Relaxed structures: I-4 InPS4(100) on C2/m Al2O3(100)

1 cell of InPS4(100) on 3 of Al2O3(100), with [010] along [001]; the film is strained by −0.5% and −3.9% in the plane and +2.6% along its normal. The learned potential PET-MAD placed the film on the substrate, for up to three pairs of terminations. DFT then relaxed up to 6 Å on each side of the interface, with the rest of the substrate held and the rest of the film rigid, and the same atoms of each slab alone.

The interface (48 Al, 7 In, 72 O, 7 P and 28 S atoms), relaxed in r2SCAN+rVV10:
162
Lattice="0 5.6097 0 -8.7086 0 0 0 0 57.6" pbc="T T F"
O -7.257 1.139 6.95
O -4.354 1.139 6.95
O -1.451 1.139 6.95
O -7.258 4.311 6.975
O -4.355 4.311 6.975
O -1.452 4.311 6.975
Al -5.805 5.534 7.208
Al -2.902 5.534 7.208
Al 0 5.534 7.208
Al -7.256 2.719 7.788
Al -4.354 2.719 7.788
Al -1.451 2.719 7.788
O -5.805 2.703 8.803
O -2.902 2.703 8.803
O 0.001 2.703 8.803
O -5.805 5.559 9.027
O -2.902 5.559 9.027
O 0.001 5.559 9.027
Al -7.256 5.522 9.994
Al -4.354 5.522 9.994
Al -1.451 5.522 9.994
Al -5.805 2.798 10.685
Al -2.902 2.798 10.685
Al 0.001 2.798 10.685
O -7.256 3.965 10.778
O -4.354 3.965 10.778
O -1.451 3.965 10.778
O -7.256 1.454 10.883
O -4.353 1.454 10.883
O -1.451 1.454 10.883
O -5.806 2.636 12.631
O -2.903 2.636 12.631
O 0 2.636 12.631
O -5.806 0.106 12.759
O -2.903 0.106 12.759
O 0 0.106 12.759
Al -7.257 1.284 12.801
Al -4.354 1.284 12.801
Al -1.451 1.284 12.801
Al -5.806 4.162 13.569
Al -2.903 4.162 13.569
Al 0 4.162 13.569
O -7.257 4.113 14.551
O -4.354 4.113 14.551
O -1.451 4.113 14.551
O -7.257 1.406 14.66
O -4.354 1.406 14.66
O -1.451 1.406 14.66
Al -5.806 1.357 15.642
Al -2.903 1.357 15.642
Al 0 1.357 15.642
Al -7.257 4.235 16.41
Al -4.354 4.235 16.41
Al -1.451 4.235 16.41
O -5.806 5.413 16.451
O -2.903 5.413 16.451
O 0 5.413 16.451
O -5.806 2.883 16.58
O -2.903 2.883 16.58
O 0 2.883 16.58
O -7.257 4.061 18.333
O -4.354 4.061 18.333
O -1.451 4.061 18.333
O -7.257 1.531 18.461
O -4.354 1.531 18.461
O -1.451 1.531 18.461
Al -5.806 2.709 18.503
Al -2.903 2.709 18.503
Al 0 2.709 18.503
Al -7.257 5.587 19.271
Al -4.354 5.587 19.271
Al -1.451 5.587 19.271
O -5.806 5.538 20.253
O -2.903 5.538 20.253
O 0 5.538 20.253
O -5.806 2.831 20.362
O -2.903 2.831 20.362
O 0 2.831 20.362
Al -7.257 2.782 21.343
Al -4.354 2.782 21.343
Al -1.451 2.782 21.343
Al -5.806 0.05 22.111
Al -2.903 0.05 22.111
Al 0 0.05 22.111
O -7.257 1.228 22.153
O -4.354 1.228 22.153
O -1.451 1.228 22.153
O -7.257 4.308 22.281
O -4.354 4.308 22.281
O -1.451 4.308 22.281
O -5.805 5.484 24.032
O -2.903 5.487 24.04
O -0.003 5.487 24.04
O -5.805 2.976 24.141
O -2.904 2.971 24.153
O -0.003 2.973 24.155
Al -7.258 4.141 24.225
Al -4.354 4.142 24.227
Al -1.454 4.142 24.228
Al -5.804 1.418 24.915
Al -2.898 1.416 24.944
Al -0.01 1.417 24.942
O -7.251 1.384 25.886
O -4.361 1.384 25.895
O -1.454 1.384 25.923
O -7.251 4.238 26.104
O -4.36 4.235 26.109
O -1.457 4.237 26.109
Al -5.807 4.223 27.125
Al -2.908 4.22 27.121
Al 0 4.219 27.105
Al -7.256 1.412 27.696
Al -4.356 1.405 27.711
Al -1.455 1.405 27.768
O -8.7 0.19 27.935
O -8.693 2.64 27.929
O -2.916 2.639 27.947
O -5.811 0.19 27.967
O -2.919 0.182 27.956
O -5.81 2.638 27.955
S -8.047 4.72 30.606
S -1.585 1.619 30.688
P -0.602 0.302 31.716
In -7.911 3.314 32.593
S -1.679 4.421 32.819
S -8.255 1.076 33.367
S -3.891 1.809 33.419
S -5.975 4.312 33.813
In -2.668 0.095 34.761
P -4.917 2.889 34.827
S -5.969 1.53 35.939
S -3.764 3.946 36.151
S -8.213 4.59 36.349
S -1.624 1.426 36.604
P -0.578 0.065 37.709
In -7.066 2.869 37.724
S -1.658 4.333 38.806
S -8.226 1.141 39.082
S -3.872 1.773 39.242
S -5.979 4.231 39.496
In -2.712 0.064 40.615
P -4.932 2.87 40.6
S -6.013 1.528 41.697
S -3.871 3.946 41.973
S -8.227 4.577 42.133
S -1.624 1.426 42.387
P -0.578 0.065 43.492
In -7.066 2.869 43.506
S -1.658 4.333 44.589
S -8.226 1.141 44.864
S -3.872 1.773 45.024
S -6.034 4.208 45.315
In -2.701 0.06 46.406
P -4.952 2.852 46.389
S -5.98 1.44 47.456
S -3.867 3.922 47.751
S -8.252 4.683 47.91
S -1.686 1.335 48.339
In -7.939 2.423 48.637
P -0.683 5.452 49.499
S -1.731 4.209 50.513
S -8.157 1.041 50.648

The strained slab of I-4 InPS4(100) alone (7 In, 7 P and 28 S atoms), relaxed in r2SCAN+rVV10:
42
Lattice="0 5.6097 0 -8.7086 0 0 0 0 33.6" pbc="T T F"
S -8.113 4.721 6.751
S -1.68 1.566 6.871
P -0.651 0.311 7.891
In -7.914 3.325 8.747
S -1.662 4.406 9.039
S -8.236 1.078 9.506
S -3.897 1.804 9.62
S -5.986 4.31 9.994
In -2.673 0.087 10.961
P -4.935 2.883 11.017
S -5.992 1.528 12.131
S -3.793 3.947 12.346
S -8.225 4.581 12.554
S -1.636 1.416 12.809
P -0.59 0.055 13.914
In -7.078 2.858 13.929
S -1.67 4.323 15.011
S -8.237 1.131 15.287
S -3.884 1.763 15.447
S -5.99 4.221 15.701
In -2.724 0.054 16.82
P -4.944 2.86 16.805
S -6.025 1.518 17.902
S -3.883 3.936 18.178
S -8.239 4.567 18.338
S -1.636 1.416 18.592
P -0.59 0.055 19.697
In -7.078 2.858 19.711
S -1.67 4.323 20.794
S -8.237 1.131 21.07
S -3.884 1.763 21.229
S -6.046 4.198 21.52
In -2.713 0.05 22.611
P -4.964 2.842 22.594
S -5.992 1.43 23.661
S -3.879 3.912 23.956
S -8.264 4.673 24.116
S -1.698 1.325 24.544
In -7.951 2.413 24.842
P -0.695 5.442 25.704
S -1.743 4.199 26.718
S -8.169 1.031 26.853
